Relaxed structures from a DFT study of H2S adsorbed on bare RuO2(110)

They can include metastable forms and reference structures, such as a clean host or a free molecule. Learned potentials proposed many of the starting structures, and made any amorphous part.

A slab (H2O72Ru36S, net moment 9.6 μB), relaxed in r2SCAN+rVV10 with the first 36 atoms held:
111
Lattice="11.253 0 0 -4.1649 10.4539 0 0 0 26" pbc="T T F"
O 0 0 5
O 8.683 1.742 5
O 6.114 3.484 5
O 3.544 5.227 5
O 0.975 6.969 5
O -1.594 8.711 5
O 2.367 0.725 6.229
Ru 4.341 0.871 6.229
Ru 9.967 0.871 6.229
O 6.316 1.017 6.229
O -0.202 2.467 6.229
Ru 1.772 2.613 6.229
Ru 7.398 2.613 6.229
O 3.747 2.759 6.229
O 8.481 4.21 6.229
Ru -0.797 4.356 6.229
Ru 4.829 4.356 6.229
O 1.177 4.501 6.229
O 5.911 5.952 6.229
Ru 2.26 6.098 6.229
Ru 7.886 6.098 6.229
O -1.392 6.244 6.229
O 3.342 7.694 6.229
Ru -0.31 7.84 6.229
Ru 5.316 7.84 6.229
O 7.29 7.986 6.229
O 0.773 9.436 6.229
Ru -2.879 9.582 6.229
Ru 2.747 9.582 6.229
O 4.721 9.728 6.229
O 0 0 7.457
O 8.683 1.742 7.457
O 6.114 3.484 7.457
O 3.544 5.227 7.457
O 0.975 6.969 7.457
O -1.594 8.711 7.457
O 4.339 0.867 8.101
O 1.772 2.611 8.099
O -0.798 4.36 8.103
O 7.889 6.102 8.103
O 5.321 7.841 8.103
O 2.745 9.581 8.099
Ru 3.055 1.74 9.326
Ru 0.486 3.485 9.319
Ru 9.154 5.243 9.342
Ru 6.622 6.958 9.341
Ru 4.032 8.71 9.318
Ru 1.461 10.451 9.326
Ru 11.25 0.002 9.413
O 1.972 0.148 9.385
O 6.706 1.595 9.374
Ru 8.679 1.746 9.412
O -0.599 1.891 9.376
O 4.14 3.335 9.374
Ru 6.114 3.484 9.414
O 8.086 3.636 9.373
O 1.574 5.078 9.378
Ru 3.549 5.224 9.413
O 5.524 5.371 9.373
O -1 6.825 9.389
Ru 0.978 6.966 9.414
O 2.952 7.112 9.377
O 7.685 8.566 9.388
Ru -1.594 8.713 9.429
O 0.383 8.855 9.386
O 5.11 10.31 9.378
O 5.321 7.835 10.548
O 4.341 0.87 10.567
O 1.771 2.612 10.568
O -0.8 4.361 10.55
O 7.882 6.094 10.604
O 2.745 9.581 10.568
O 11.227 0.015 11.346
O 8.667 1.756 11.336
O 6.115 3.489 11.339
O 3.564 5.218 11.337
O 0.999 6.95 11.348
O -1.588 8.721 11.348
Ru 4.34 0.87 12.418
Ru 1.774 2.61 12.419
Ru -0.792 4.359 12.397
Ru 5.318 7.848 12.395
Ru 2.742 9.584 12.419
O 2.372 0.731 12.608
O 6.295 0.998 12.629
O -0.195 2.494 12.614
O 3.737 2.734 12.627
O 8.516 4.221 12.599
O 1.173 4.477 12.616
O 5.914 5.991 12.62
Ru 7.892 6.107 12.599
O -1.37 6.231 12.573
O 3.366 7.711 12.619
Ru -0.278 7.816 12.599
O 7.269 8.004 12.561
O 0.774 9.444 12.606
Ru -2.915 9.602 12.597
O 4.699 9.716 12.611
Ru 9.942 0.891 12.676
Ru 7.401 2.627 12.668
Ru 4.841 4.362 12.671
Ru 2.288 6.081 12.678
O 11.208 0.033 13.752
O 8.659 1.748 13.801
O 6.118 3.492 13.791
O 3.561 5.207 13.805
O 1.024 6.943 13.753
O -1.597 8.713 13.886
H -2.016 8.095 14.521
S 8.021 6.155 14.915
H 6.814 6.68 15.204

A slab (H2O72Ru36S, net moment 10.2 μB), relaxed in r2SCAN+rVV10 with the first 36 atoms held:
111
Lattice="11.253 0 0 -4.1649 10.4539 0 0 0 26" pbc="T T F"
O 0 0 5
O 8.683 1.742 5
O 6.114 3.484 5
O 3.544 5.227 5
O 0.975 6.969 5
O -1.594 8.711 5
O 2.367 0.725 6.229
Ru 4.341 0.871 6.229
Ru 9.967 0.871 6.229
O 6.316 1.017 6.229
O -0.202 2.467 6.229
Ru 1.772 2.613 6.229
Ru 7.398 2.613 6.229
O 3.747 2.759 6.229
O 8.481 4.21 6.229
Ru -0.797 4.356 6.229
Ru 4.829 4.356 6.229
O 1.177 4.501 6.229
O 5.911 5.952 6.229
Ru 2.26 6.098 6.229
Ru 7.886 6.098 6.229
O -1.392 6.244 6.229
O 3.342 7.694 6.229
Ru -0.31 7.84 6.229
Ru 5.316 7.84 6.229
O 7.29 7.986 6.229
O 0.773 9.436 6.229
Ru -2.879 9.582 6.229
Ru 2.747 9.582 6.229
O 4.721 9.728 6.229
O 0 0 7.457
O 8.683 1.742 7.457
O 6.114 3.484 7.457
O 3.544 5.227 7.457
O 0.975 6.969 7.457
O -1.594 8.711 7.457
O 4.342 0.871 8.101
O 1.774 2.613 8.099
O -0.798 4.357 8.103
O 7.886 6.099 8.103
O 5.318 7.839 8.104
O 2.746 9.583 8.099
Ru 5.627 0 9.325
Ru 3.057 1.742 9.326
Ru 0.488 3.484 9.319
Ru 9.159 5.235 9.334
Ru 6.613 6.962 9.335
Ru 4.031 8.712 9.319
Ru 0 0 9.415
O 1.974 0.147 9.38
O 6.709 1.596 9.38
Ru 8.684 1.743 9.416
O -0.595 1.888 9.376
O 4.139 3.338 9.381
Ru 6.114 3.484 9.418
O 8.087 3.631 9.379
O 1.571 5.081 9.377
Ru 3.545 5.227 9.416
O 5.52 5.371 9.379
O -1.001 6.824 9.381
Ru 0.975 6.969 9.414
O 2.949 7.115 9.377
O 7.686 8.565 9.382
Ru -1.594 8.713 9.419
O 0.381 8.857 9.38
O 5.114 10.308 9.378
O -0.802 4.355 10.548
O 4.342 0.871 10.566
O 1.773 2.612 10.567
O 7.884 6.092 10.588
O 5.317 7.838 10.55
O 2.746 9.583 10.567
O 0 0.007 11.344
O 8.685 1.741 11.343
O 6.116 3.485 11.344
O 3.542 5.227 11.343
O 0.98 6.971 11.343
O -1.593 8.715 11.347
Ru 4.343 0.872 12.417
Ru 1.779 2.611 12.418
Ru -0.788 4.35 12.396
Ru 5.307 7.846 12.398
Ru 2.742 9.587 12.418
Ru 7.884 6.097 12.511
O 2.383 0.739 12.622
O 6.301 1.004 12.622
O -0.186 2.485 12.618
O 3.741 2.74 12.623
O 8.513 4.217 12.601
O 1.169 4.481 12.611
O 5.905 5.982 12.589
O -1.384 6.214 12.578
O 3.351 7.715 12.616
O 7.258 7.988 12.583
O 0.78 9.455 12.623
O 4.704 9.714 12.613
Ru 9.965 0.874 12.667
Ru 7.406 2.62 12.661
Ru 4.833 4.366 12.659
Ru 2.263 6.096 12.666
Ru -0.306 7.829 12.65
Ru -2.89 9.585 12.65
O 11.249 0.003 13.778
O 8.685 1.744 13.784
O 6.135 3.513 13.776
O 3.544 5.227 13.78
O 0.974 6.962 13.778
O -1.614 8.68 13.787
H -2.485 7.369 14.848
S 7.899 6.31 14.958
H 8.864 5.435 15.302

A slab (H2O72Ru36S, net moment 10.2 μB), relaxed in r2SCAN+rVV10 with the first 36 atoms held:
111
Lattice="11.253 0 0 -4.1649 10.4539 0 0 0 26" pbc="T T F"
O 0 0 5
O 8.683 1.742 5
O 6.114 3.484 5
O 3.544 5.227 5
O 0.975 6.969 5
O -1.594 8.711 5
O 2.367 0.725 6.229
Ru 4.341 0.871 6.229
Ru 9.967 0.871 6.229
O 6.316 1.017 6.229
O -0.202 2.467 6.229
Ru 1.772 2.613 6.229
Ru 7.398 2.613 6.229
O 3.747 2.759 6.229
O 8.481 4.21 6.229
Ru -0.797 4.356 6.229
Ru 4.829 4.356 6.229
O 1.177 4.501 6.229
O 5.911 5.952 6.229
Ru 2.26 6.098 6.229
Ru 7.886 6.098 6.229
O -1.392 6.244 6.229
O 3.342 7.694 6.229
Ru -0.31 7.84 6.229
Ru 5.316 7.84 6.229
O 7.29 7.986 6.229
O 0.773 9.436 6.229
Ru -2.879 9.582 6.229
Ru 2.747 9.582 6.229
O 4.721 9.728 6.229
O 0 0 7.457
O 8.683 1.742 7.457
O 6.114 3.484 7.457
O 3.544 5.227 7.457
O 0.975 6.969 7.457
O -1.594 8.711 7.457
O 4.342 0.869 8.099
O 1.77 2.613 8.104
O -0.798 4.353 8.103
O 7.886 6.095 8.103
O 5.314 7.84 8.099
O 2.746 9.582 8.101
Ru 3.057 1.741 9.319
Ru 0.475 3.491 9.336
Ru -2.071 5.218 9.334
Ru 6.6 6.968 9.318
Ru 4.031 8.71 9.326
Ru 1.461 10.453 9.325
O 1.974 0.144 9.378
O 6.707 1.595 9.38
Ru 8.682 1.74 9.419
O -0.598 1.887 9.383
O 4.139 3.337 9.376
Ru 6.113 3.483 9.414
O 8.089 3.628 9.382
O 1.568 5.081 9.379
Ru 3.543 5.225 9.416
O 5.517 5.372 9.378
O -0.999 6.821 9.378
Ru 0.974 6.968 9.418
O 2.949 7.114 9.381
O 7.683 8.565 9.375
Ru -1.596 8.71 9.416
O 0.379 8.857 9.381
O 5.114 10.306 9.38
Ru -4.165 10.452 9.415
O 7.89 6.098 10.548
O 4.342 0.869 10.567
O 1.771 2.615 10.55
O -0.795 4.362 10.588
O 5.315 7.84 10.567
O 2.746 9.582 10.566
O 8.68 1.735 11.347
O 6.106 3.48 11.342
O 3.544 5.224 11.343
O 0.971 6.966 11.344
O -1.598 8.709 11.343
O 7.087 10.443 11.343
Ru 4.345 0.864 12.418
Ru 1.78 2.604 12.398
Ru 7.875 6.101 12.396
Ru 5.308 7.84 12.418
Ru 2.744 9.579 12.417
Ru -0.798 4.353 12.512
O 2.383 0.737 12.612
Ru 9.978 0.865 12.649
O 6.307 0.996 12.623
O -0.171 2.462 12.58
Ru 7.392 2.622 12.649
O 3.736 2.736 12.617
O 8.47 4.236 12.575
O 1.181 4.468 12.592
O 5.918 5.97 12.61
O -1.426 6.233 12.604
O 3.346 7.711 12.621
O 7.274 7.966 12.619
O 0.785 9.447 12.621
O 4.704 9.711 12.622
Ru 4.824 4.355 12.666
Ru 2.254 6.085 12.659
Ru -0.32 7.831 12.661
Ru -2.878 9.576 12.667
O 8.701 1.77 13.787
O 6.112 3.49 13.778
O 3.544 5.225 13.781
O 0.953 6.939 13.776
O -1.597 8.707 13.785
O -4.161 10.449 13.777
H 9.568 3.05 14.816
S -0.826 4.119 14.957
H -1.806 4.976 15.301

A slab (H2O72Ru36S, net moment 9.6 μB), relaxed in r2SCAN+rVV10 with the first 36 atoms held:
111
Lattice="11.253 0 0 -4.1649 10.4539 0 0 0 26" pbc="T T F"
O 0 0 5
O 8.683 1.742 5
O 6.114 3.484 5
O 3.544 5.227 5
O 0.975 6.969 5
O -1.594 8.711 5
O 2.367 0.725 6.229
Ru 4.341 0.871 6.229
Ru 9.967 0.871 6.229
O 6.316 1.017 6.229
O -0.202 2.467 6.229
Ru 1.772 2.613 6.229
Ru 7.398 2.613 6.229
O 3.747 2.759 6.229
O 8.481 4.21 6.229
Ru -0.797 4.356 6.229
Ru 4.829 4.356 6.229
O 1.177 4.501 6.229
O 5.911 5.952 6.229
Ru 2.26 6.098 6.229
Ru 7.886 6.098 6.229
O -1.392 6.244 6.229
O 3.342 7.694 6.229
Ru -0.31 7.84 6.229
Ru 5.316 7.84 6.229
O 7.29 7.986 6.229
O 0.773 9.436 6.229
Ru -2.879 9.582 6.229
Ru 2.747 9.582 6.229
O 4.721 9.728 6.229
O 0 0 7.457
O 8.683 1.742 7.457
O 6.114 3.484 7.457
O 3.544 5.227 7.457
O 0.975 6.969 7.457
O -1.594 8.711 7.457
O 4.34 0.868 8.101
O 1.772 2.612 8.099
O -0.798 4.361 8.103
O 7.889 6.103 8.103
O 5.321 7.841 8.103
O 2.746 9.582 8.099
Ru 3.056 1.741 9.326
Ru 0.486 3.485 9.318
Ru 9.154 5.242 9.342
Ru 6.623 6.96 9.342
Ru 4.033 8.711 9.319
Ru 1.461 10.452 9.326
Ru 11.25 0.002 9.414
O 1.972 0.148 9.385
O 6.706 1.596 9.375
Ru 8.68 1.747 9.413
O -0.598 1.891 9.376
O 4.14 3.335 9.375
Ru 6.114 3.485 9.414
O 8.086 3.636 9.372
O 1.574 5.079 9.379
Ru 3.55 5.225 9.412
O 5.525 5.373 9.373
O -0.999 6.825 9.389
Ru 0.978 6.967 9.414
O 2.953 7.113 9.376
O 7.686 8.567 9.389
Ru -1.593 8.713 9.429
O 0.383 8.856 9.385
O 5.11 10.311 9.379
O -0.803 4.358 10.549
O 4.342 0.871 10.567
O 1.772 2.612 10.568
O 7.885 6.094 10.604
O 5.323 7.841 10.55
O 2.747 9.582 10.568
O 11.228 0.017 11.348
O 8.67 1.759 11.338
O 6.119 3.489 11.338
O 3.564 5.218 11.336
O 0.999 6.952 11.346
O -1.588 8.724 11.348
Ru 4.342 0.871 12.418
Ru 1.776 2.611 12.419
Ru -0.789 4.362 12.396
Ru 5.318 7.848 12.397
Ru 2.744 9.584 12.419
O 2.375 0.731 12.607
O 6.298 1 12.627
O -0.195 2.498 12.62
O 3.739 2.734 12.629
O 8.517 4.228 12.621
O 1.175 4.478 12.61
O 5.91 5.99 12.598
Ru 7.894 6.109 12.6
O -1.368 6.232 12.561
O 3.365 7.712 12.614
Ru -0.278 7.817 12.598
O 7.272 8.004 12.574
O 0.777 9.445 12.609
Ru -2.913 9.604 12.6
O 4.701 9.717 12.616
Ru 9.944 0.893 12.678
Ru 7.402 2.628 12.671
Ru 4.842 4.364 12.668
Ru 2.289 6.082 12.676
O 11.212 0.037 13.753
O 8.66 1.751 13.805
O 6.12 3.492 13.791
O 3.56 5.207 13.801
O 1.023 6.941 13.752
O -1.593 8.711 13.886
H -2.011 8.092 14.521
S 7.888 6.242 14.916
H 8.815 5.308 15.204

A slab (H2O72Ru36S, net moment 2.7 μB), relaxed in rev-vdW-DF2 with the first 36 atoms held:
111
Lattice="11.316 0 0 -4.1882 10.5124 0 0 0 26.1456" pbc="T T F"
O 0 0 5.028
O 8.732 1.752 5.028
O 6.148 3.503 5.028
O 3.564 5.256 5.028
O 0.981 7.008 5.028
O -1.603 8.76 5.028
O 2.38 0.729 6.264
Ru 4.365 0.876 6.264
Ru 10.023 0.876 6.264
O 6.351 1.023 6.264
O -0.203 2.481 6.264
Ru 1.782 2.628 6.264
Ru 7.439 2.628 6.264
O 3.768 2.775 6.264
O 8.528 4.234 6.264
Ru -0.802 4.38 6.264
Ru 4.856 4.38 6.264
O 1.184 4.526 6.264
O 5.944 5.985 6.264
Ru 2.273 6.132 6.264
Ru 7.93 6.132 6.264
O -1.4 6.279 6.264
O 3.361 7.737 6.264
Ru -0.312 7.884 6.264
Ru 5.346 7.884 6.264
O 7.331 8.031 6.264
O 0.777 9.489 6.264
Ru -2.895 9.636 6.264
Ru 2.762 9.636 6.264
O 4.747 9.783 6.264
O 0 0 7.499
O 8.732 1.752 7.499
O 6.148 3.503 7.499
O 3.564 5.256 7.499
O 0.981 7.008 7.499
O -1.603 8.76 7.499
O 4.366 0.875 8.157
O 1.782 2.629 8.161
O -0.803 4.377 8.161
O 7.931 6.131 8.16
O 5.344 7.883 8.157
O 2.763 9.637 8.158
Ru 5.658 0.001 9.375
O 1.98 0.139 9.43
O 6.752 1.612 9.432
Ru 3.074 1.752 9.369
O -0.605 1.893 9.433
O 4.169 3.364 9.427
Ru 0.473 3.513 9.386
O 8.132 3.642 9.433
O 1.579 5.118 9.428
Ru -2.077 5.245 9.385
Ru 3.562 5.257 9.45
O 5.545 5.395 9.43
O -0.997 6.866 9.427
Ru 6.638 7.008 9.368
O 2.959 7.148 9.43
O 7.731 8.622 9.427
Ru -1.602 8.758 9.45
Ru 4.055 8.76 9.375
O 0.378 8.899 9.43
O 5.147 10.372 9.431
Ru -0.001 0.001 9.46
Ru 8.732 1.751 9.454
Ru 6.15 3.503 9.459
Ru 0.98 7.008 9.461
O 4.37 0.879 10.605
O 1.775 2.628 10.586
O -0.799 4.384 10.641
O 7.935 6.126 10.584
O 5.348 7.889 10.605
O 2.76 9.634 10.601
O 8.732 1.749 11.391
O 6.13 3.512 11.399
O 3.555 5.258 11.38
O 0.975 7.004 11.391
O -1.6 8.752 11.381
O -4.174 10.498 11.4
Ru 4.372 0.875 12.486
Ru 1.778 2.622 12.457
Ru 7.924 6.127 12.454
Ru 5.342 7.89 12.486
Ru 2.759 9.633 12.475
O 2.402 0.751 12.625
O 6.35 1 12.625
O -0.183 2.481 12.612
O 3.743 2.751 12.628
O 8.524 4.253 12.599
Ru -0.806 4.377 12.642
O 1.186 4.488 12.619
O 5.958 6.014 12.623
O -1.441 6.266 12.638
O 3.376 7.759 12.631
O 7.318 7.999 12.631
O 0.789 9.513 12.63
O 4.725 9.773 12.624
Ru 10.034 0.871 12.669
Ru 7.433 2.635 12.666
Ru 4.832 4.393 12.699
Ru 2.277 6.113 12.695
Ru -0.333 7.885 12.699
Ru -2.874 9.619 12.7
O 6.13 3.498 13.737
O 0.976 7.004 13.738
O 7.127 10.489 13.736
O 3.577 5.274 13.84
O -1.595 8.777 13.849
O 8.726 1.744 14.016
H 9.18 2.409 14.596
S -0.786 4.271 14.966
H -1.766 5.168 15.258

A slab (H2O72Ru36S, net moment 8 μB), relaxed in vdW-DF2 with the first 36 atoms held:
111
Lattice="11.6063 0 0 -4.2956 10.7821 0 0 0 26.8164" pbc="T T F"
O 0 0 5.157
O 8.956 1.797 5.157
O 6.306 3.593 5.157
O 3.655 5.391 5.157
O 1.006 7.188 5.157
O -1.644 8.985 5.157
O 2.441 0.748 6.425
Ru 4.477 0.898 6.425
Ru 10.28 0.898 6.425
O 6.514 1.049 6.425
O -0.208 2.545 6.425
Ru 1.828 2.695 6.425
Ru 7.63 2.695 6.425
O 3.865 2.846 6.425
O 8.747 4.342 6.425
Ru -0.822 4.493 6.425
Ru 4.981 4.493 6.425
O 1.214 4.642 6.425
O 6.097 6.139 6.425
Ru 2.331 6.29 6.425
Ru 8.134 6.29 6.425
O -1.436 6.44 6.425
O 3.447 7.936 6.425
Ru -0.32 8.086 6.425
Ru 5.483 8.086 6.425
O 7.519 8.237 6.425
O 0.797 9.732 6.425
Ru -2.969 9.883 6.425
Ru 2.833 9.883 6.425
O 4.869 10.034 6.425
O 0 0 7.691
O 8.956 1.797 7.691
O 6.306 3.593 7.691
O 3.655 5.391 7.691
O 1.006 7.188 7.691
O -1.644 8.985 7.691
O 4.479 0.897 8.367
O 1.826 2.696 8.37
O -0.822 4.492 8.37
O 8.135 6.288 8.369
O 5.482 8.087 8.367
O 2.833 9.883 8.368
Ru 5.804 -0.001 9.62
Ru 3.154 1.796 9.613
Ru 0.491 3.601 9.627
Ru -2.136 5.383 9.626
Ru 6.808 7.188 9.612
Ru 4.158 8.985 9.62
Ru 0.001 -0.001 9.7
O 2.034 0.145 9.67
O 6.923 1.651 9.674
Ru 8.956 1.796 9.703
O -0.619 1.944 9.675
O 4.272 3.447 9.67
Ru 6.306 3.594 9.7
O 8.341 3.739 9.674
O 1.62 5.246 9.674
Ru 3.656 5.39 9.7
O 5.689 5.537 9.67
O -1.026 7.041 9.673
Ru 1.006 7.188 9.702
O 3.039 7.333 9.674
O 7.928 8.839 9.67
Ru -1.645 8.985 9.7
O 0.388 9.131 9.674
O 5.278 10.636 9.675
O 4.479 0.897 10.887
O 1.826 2.695 10.87
O -0.823 4.494 10.906
O 8.136 6.288 10.869
O 5.482 8.087 10.887
O 2.833 9.883 10.885
O 8.958 1.797 11.683
O 6.302 3.595 11.679
O 3.66 5.391 11.679
O 1.004 7.187 11.681
O -1.646 8.987 11.68
O -4.293 10.778 11.68
Ru 4.483 0.895 12.807
Ru 1.835 2.691 12.783
Ru 8.127 6.293 12.781
Ru 5.478 8.089 12.807
Ru 2.833 9.883 12.803
Ru -0.819 4.495 12.899
O 2.462 0.771 12.971
Ru 10.287 0.898 13.028
O 6.503 1.024 12.974
O -0.173 2.551 12.962
Ru 7.63 2.702 13.028
O 3.849 2.819 12.968
O 8.746 4.377 12.958
Ru 4.981 4.492 13.038
O 1.219 4.609 12.951
O 6.114 6.165 12.969
Ru 2.329 6.281 13.029
O -1.471 6.429 12.964
O 3.457 7.961 12.976
Ru -0.326 8.083 13.033
O 7.501 8.211 12.971
O 0.815 9.752 12.977
Ru -2.969 9.882 13.039
O 4.85 10.014 12.973
O 8.973 1.826 14.166
O 6.304 3.593 14.159
O 3.66 5.393 14.155
O 0.982 7.155 14.157
O -1.646 8.985 14.163
O 7.311 10.775 14.156
S -0.754 4.385 15.443
H 9.846 3.483 15.577
H -1.525 5.441 15.791

A slab (H2O72Ru36S, net moment 7.4 μB), relaxed in RPBE with the first 36 atoms held:
111
Lattice="11.4398 0 0 -4.234 10.6274 0 0 0 26.4316" pbc="T T F"
O 0 0 5.083
O 8.827 1.771 5.083
O 6.216 3.542 5.083
O 3.603 5.314 5.083
O 0.991 7.085 5.083
O -1.621 8.856 5.083
O 2.406 0.737 6.332
Ru 4.413 0.885 6.332
Ru 10.133 0.885 6.332
O 6.421 1.034 6.332
O -0.205 2.508 6.332
Ru 1.801 2.656 6.332
Ru 7.521 2.656 6.332
O 3.809 2.805 6.332
O 8.622 4.28 6.332
Ru -0.81 4.428 6.332
Ru 4.909 4.428 6.332
O 1.196 4.576 6.332
O 6.009 6.051 6.332
Ru 2.297 6.199 6.332
Ru 8.017 6.199 6.332
O -1.415 6.348 6.332
O 3.398 7.822 6.332
Ru -0.315 7.97 6.332
Ru 5.404 7.97 6.332
O 7.411 8.119 6.332
O 0.786 9.593 6.332
Ru -2.927 9.741 6.332
Ru 2.793 9.741 6.332
O 4.799 9.889 6.332
O 0 0 7.581
O 8.827 1.771 7.581
O 6.216 3.542 7.581
O 3.603 5.314 7.581
O 0.991 7.085 7.581
O -1.621 8.856 7.581
O 4.414 0.885 8.244
O 1.797 2.659 8.249
O 8.021 6.196 8.248
O 5.403 7.971 8.244
O 2.792 9.741 8.245
O -0.81 4.428 8.25
Ru 5.72 0 9.477
O 2.002 0.14 9.534
O 6.826 1.631 9.538
Ru 3.108 1.771 9.472
O -0.613 1.912 9.54
O 4.214 3.402 9.534
Ru 0.483 3.551 9.49
O 8.219 3.681 9.54
O 1.599 5.175 9.54
Ru -2.104 5.305 9.489
O 5.605 5.454 9.534
O -1.008 6.943 9.539
Ru 6.71 7.085 9.471
O 2.992 7.224 9.539
O 7.816 8.715 9.533
Ru 4.099 8.856 9.477
O 0.38 8.996 9.538
O 5.205 10.487 9.538
Ru 0.001 0 9.566
Ru 8.827 1.77 9.568
Ru 6.215 3.542 9.566
Ru 3.603 5.313 9.566
Ru 0.991 7.085 9.569
Ru -1.622 8.856 9.566
O 4.415 0.885 10.725
O 1.8 2.658 10.712
O 8.019 6.198 10.709
O 5.404 7.971 10.725
O 2.792 9.742 10.723
O -0.812 4.429 10.756
O 8.829 1.772 11.524
O 6.212 3.543 11.522
O 3.607 5.312 11.522
O 0.99 7.083 11.524
O -1.624 8.858 11.522
O -4.231 10.623 11.522
Ru 4.418 0.883 12.616
Ru 1.807 2.652 12.595
Ru 8.011 6.203 12.591
Ru 5.401 7.973 12.615
Ru 2.792 9.741 12.61
Ru -0.812 4.427 12.737
O 2.427 0.764 12.787
Ru 10.142 0.886 12.847
O 6.407 1.006 12.789
O -0.17 2.518 12.78
Ru 7.52 2.663 12.849
O 3.792 2.775 12.788
O 8.62 4.317 12.784
O 1.201 4.538 12.783
O 6.028 6.079 12.787
Ru 2.299 6.191 12.847
O -1.452 6.334 12.784
O 3.411 7.85 12.788
Ru -0.323 7.969 12.848
O 7.392 8.09 12.787
O 0.806 9.616 12.788
O 4.778 9.866 12.789
Ru 4.911 4.427 12.862
Ru -2.927 9.74 12.861
O 8.844 1.795 13.953
O 6.211 3.539 13.967
O 3.613 5.32 13.959
O 0.975 7.063 13.954
O -1.62 8.862 13.966
O 7.204 10.616 13.959
S -0.721 4.361 15.232
H -0.799 5.681 15.537
H 9.423 4.122 15.553

A slab (H2O72Ru36S, net moment 2.8 μB), relaxed in rev-vdW-DF2 with the first 36 atoms held:
111
Lattice="11.316 0 0 -4.1882 10.5124 0 0 0 26.1456" pbc="T T F"
O 0 0 5.028
O 8.732 1.752 5.028
O 6.148 3.503 5.028
O 3.564 5.256 5.028
O 0.981 7.008 5.028
O -1.603 8.76 5.028
O 2.38 0.729 6.264
Ru 4.365 0.876 6.264
Ru 10.023 0.876 6.264
O 6.351 1.023 6.264
O -0.203 2.481 6.264
Ru 1.782 2.628 6.264
Ru 7.439 2.628 6.264
O 3.768 2.775 6.264
O 8.528 4.234 6.264
Ru -0.802 4.38 6.264
Ru 4.856 4.38 6.264
O 1.184 4.526 6.264
O 5.944 5.985 6.264
Ru 2.273 6.132 6.264
Ru 7.93 6.132 6.264
O -1.4 6.279 6.264
O 3.361 7.737 6.264
Ru -0.312 7.884 6.264
Ru 5.346 7.884 6.264
O 7.331 8.031 6.264
O 0.777 9.489 6.264
Ru -2.895 9.636 6.264
Ru 2.762 9.636 6.264
O 4.747 9.783 6.264
O 0 0 7.499
O 8.732 1.752 7.499
O 6.148 3.503 7.499
O 3.564 5.256 7.499
O 0.981 7.008 7.499
O -1.603 8.76 7.499
O 4.365 0.874 8.158
O 1.783 2.628 8.157
O -0.803 4.38 8.16
O 7.932 6.134 8.161
O 5.347 7.883 8.16
O 2.762 9.638 8.157
O 1.981 0.139 9.431
O 6.75 1.613 9.43
Ru 3.073 1.752 9.375
Ru 8.73 1.754 9.449
O -0.603 1.89 9.428
O 4.169 3.363 9.429
Ru 0.49 3.504 9.369
O 8.126 3.647 9.428
O 1.583 5.117 9.43
Ru 3.566 5.255 9.449
Ru 9.207 5.269 9.386
O 5.548 5.394 9.427
O -1.002 6.87 9.433
Ru 6.655 6.997 9.385
O 2.96 7.148 9.427
O 7.734 8.618 9.432
Ru 4.054 8.76 9.368
O 0.377 8.9 9.432
O 5.148 10.373 9.43
Ru 1.47 10.511 9.375
Ru 6.148 3.504 9.461
Ru 0.979 7.008 9.46
Ru -1.603 8.761 9.454
Ru -4.187 10.511 9.459
O 4.367 0.878 10.602
O 1.781 2.623 10.605
O -0.805 4.386 10.586
O 7.927 6.128 10.641
O 5.353 7.882 10.584
O 2.758 9.633 10.605
O 11.302 0.013 11.399
O 8.726 1.76 11.38
O 6.15 3.51 11.39
O 3.575 5.254 11.381
O 0.997 7 11.4
O -1.602 8.762 11.391
Ru 4.368 0.88 12.475
Ru 1.785 2.623 12.486
Ru -0.798 4.386 12.457
Ru 5.349 7.891 12.454
Ru 2.755 9.638 12.486
O 2.401 0.739 12.625
O 6.337 1 12.631
O -0.191 2.513 12.628
O 3.75 2.754 12.631
O 8.566 4.246 12.619
O 1.171 4.498 12.625
O 5.942 6.028 12.639
Ru 7.931 6.138 12.641
O -1.393 6.26 12.611
O 3.385 7.761 12.631
O 7.311 8.028 12.598
O 0.778 9.514 12.624
O 4.726 9.761 12.623
Ru 10.002 0.893 12.699
Ru 7.46 2.63 12.696
Ru 4.846 4.4 12.7
Ru 2.298 6.117 12.7
Ru -0.303 7.876 12.668
Ru -2.906 9.64 12.666
O -0.002 0.02 13.736
O 6.151 3.51 13.736
O 1.002 7.017 13.736
O 8.72 1.733 13.843
O 3.552 5.241 13.853
O -1.598 8.769 14.014
H -2.046 8.102 14.596
S 8.04 6.162 14.966
H 6.843 6.736 15.258
